Relaxed crystal structures

CaCdZn2Se4 (I-42m), relaxed in r2SCAN+rVV10:
{"group": "I-42m", "cell": {"a": 5.882, "c": 12.322}, "sites": [["Ca", "2a", 0, 0, 0], ["Cd", "2b", 0, 0, 0.5], ["Zn", "4d", 0, 0.5, 0.25], ["Se", "8i", 0.2609, 0.2609, 0.1415]]}

CaCdZn2Se4 (I-4), relaxed in r2SCAN+rVV10:
{"group": "I-4", "cell": {"a": 6.089, "c": 11.462}, "sites": [["Ca", "2a", 0, 0, 0], ["Zn", "2b", 0, 0, 0.5], ["Cd", "2c", 0, 0.5, 0.25], ["Zn", "2d", 0, 0.5, 0.75], ["Se", "8g", 0.2891, 0.2611, 0.1299]]}

CaCd3Se4 (I-42m), relaxed in r2SCAN+rVV10:
{"group": "I-42m", "cell": {"a": 6.225, "c": 12.358}, "sites": [["Ca", "2a", 0, 0, 0], ["Cd", "2b", 0, 0, 0.5], ["Cd", "4d", 0, 0.5, 0.25], ["Se", "8i", 0.2615, 0.2615, 0.1302]]}

MgCdBe2Se4 (I-42m), relaxed in r2SCAN+rVV10:
{"group": "I-42m", "cell": {"a": 5.475, "c": 11.589}, "sites": [["Mg", "2a", 0, 0, 0], ["Cd", "2b", 0, 0, 0.5], ["Be", "4d", 0, 0.5, 0.25], ["Se", "8i", 0.2435, 0.2435, 0.146]]}
